Relaxed surfaces of VGeRu2 (Fm-3m)

Miller indices refer to the conventional cell with roughly a = 6.0 Å. A slab's termination, or an adsorbate's site, needn't be the most stable one. Unless it was free, the lattice is the bulk crystal's, which may come from another functional.

A (110) slab (5 Ge, 10 Ru and 5 V atoms, net moment 1.9 μB), relaxed in r2SCAN:
20
Lattice="4.2304 0 0 0 5.9827 0 0 0 23.0208" pbc="T T F"
Ge 0 2.991 7.08
V 0 0 7.318
Ru 2.115 1.523 7.428
Ru 2.115 4.459 7.428
V 2.115 2.991 9.287
Ge 2.115 0 9.406
Ru 0 1.499 9.431
Ru 0 4.484 9.431
V 0 0 11.51
Ru 2.115 1.486 11.51
Ge 0 2.991 11.51
Ru 2.115 4.496 11.51
Ge 2.115 0 13.615
Ru 0 1.499 13.59
Ru 0 4.484 13.59
V 2.115 2.991 13.734
Ru 2.115 1.523 15.593
Ru 2.115 4.459 15.593
V 0 0 15.703
Ge 0 2.991 15.941

A (331) slab (16 Ge, 32 Ru and 16 V atoms, net moment 4 μB), relaxed in r2SCAN:
64
Lattice="4.2304 0 0 0 18.4399 0 0 0 25.5402" pbc="T T F"
V 0 18.017 7.583
Ge 2.115 6.155 7.846
Ge 0 15.281 7.807
Ru 0 7.554 7.92
Ru 2.115 16.849 7.871
Ge 2.115 0.952 8.061
Ru 0 4.725 8.415
Ru 2.115 14.104 8.545
V 2.115 3.489 8.646
V 0 12.644 8.778
Ru 0 1.815 8.943
Ge 0 9.808 9.118
Ru 2.115 11.219 9.184
Ru 0 17.427 9.75
Ru 2.115 8.311 9.762
V 0 6.851 9.872
V 2.115 16.018 10.076
Ru 2.115 5.323 10.361
Ru 0 14.563 10.503
Ge 0 3.839 10.677
Ge 2.115 13.108 10.806
Ru 2.115 2.379 10.953
Ru 0 11.676 11.137
V 0 0.918 11.305
V 2.115 10.16 11.343
Ru 0 8.792 11.736
Ru 2.115 17.954 11.727
Ge 2.115 7.298 12.029
Ge 0 16.5 12.196
Ru 0 5.805 12.4
Ru 2.115 15.054 12.518
V 2.115 4.369 12.678
V 0 13.586 12.862
Ru 0 2.901 13.022
Ru 2.115 12.15 13.14
Ge 2.115 1.454 13.345
Ge 0 10.657 13.511
Ru 0 0 13.813
Ru 2.115 9.162 13.804
V 0 7.794 14.197
V 2.115 17.036 14.236
Ru 2.115 6.278 14.403
Ru 0 15.576 14.588
Ge 0 4.847 14.734
Ge 2.115 14.116 14.863
Ru 2.115 3.391 15.037
Ru 0 12.632 15.179
V 0 1.936 15.464
V 2.115 11.104 15.669
Ru 2.115 0.527 15.79
Ru 0 9.644 15.778
Ru 0 6.736 16.356
Ge 2.115 8.147 16.422
Ru 2.115 16.139 16.597
V 2.115 5.311 16.762
V 0 14.466 16.894
Ru 0 3.85 16.995
Ru 2.115 13.23 17.125
Ge 0 17.003 17.479
Ru 2.115 10.401 17.621
Ru 0 1.106 17.669
Ge 2.115 2.673 17.733
Ge 0 11.8 17.694
V 2.115 18.378 17.957

A (211) slab (9 Ge, 18 Ru and 9 V atoms, net moment 2.5 μB), relaxed in r2SCAN:
36
Lattice="4.2304 0 0 0 10.3623 0 0 0 24.3297" pbc="T T F"
Ge 0 5.34 7.309
V 0 0.109 7.439
Ru 0 7.808 7.491
Ru 0 2.825 7.553
Ge 2.115 1.781 8.25
V 2.115 6.92 8.343
Ru 2.115 9.625 8.505
Ru 2.115 4.518 8.582
V 0 3.459 9.621
Ru 0 0.872 9.754
Ru 0 6.075 9.829
Ge 0 8.638 9.755
V 2.115 0.013 10.889
Ru 2.115 2.567 10.92
Ge 2.115 5.163 10.947
Ru 2.115 7.782 10.969
Ru 0 9.511 12.141
Ge 0 1.727 12.165
Ru 0 4.305 12.188
V 0 6.908 12.165
Ru 2.115 0.887 13.41
V 2.115 3.441 13.441
Ru 2.115 6.035 13.361
Ge 2.115 8.654 13.382
Ru 0 7.742 14.5
Ru 0 2.582 14.576
Ge 0 5.179 14.575
V 0 10.358 14.709
Ru 2.115 9.299 15.748
Ru 2.115 4.192 15.824
V 2.115 6.896 15.986
Ge 2.115 1.673 16.08
Ru 0 0.629 16.777
Ru 0 6.008 16.839
V 0 3.346 16.89
Ge 0 8.477 17.02

A (111) slab (6 Ge, 12 Ru and 6 V atoms, net moment 0.8 μB), relaxed in r2SCAN with the first 10 atoms held:
24
Lattice="4.2304 0 0 0 7.3273 0 0 0 24.9223" pbc="T T F"
Ru 0 0 10.734
Ru 2.115 3.664 10.734
V 0 2.442 11.598
V 2.115 6.106 11.598
Ru 2.115 1.221 12.461
Ru 0 4.885 12.461
Ge 0 0 13.325
Ge 2.115 3.664 13.325
Ru 0 2.442 14.188
Ru 2.115 6.106 14.188
Ru 0 4.882 7.523
V 2.115 3.886 8.21
V 0 7.193 8.399
Ge 2.115 1.329 8.58
Ru 2.115 6.203 9.036
Ru 0 2.398 9.059
Ge 0 4.837 9.955
V 2.115 1.252 15.244
V 0 4.878 15.184
Ru 0 0.064 15.817
Ru 2.115 3.57 15.829
Ge 0 2.36 16.768
Ge 2.115 6.199 16.763
Ru 0 4.825 17.266
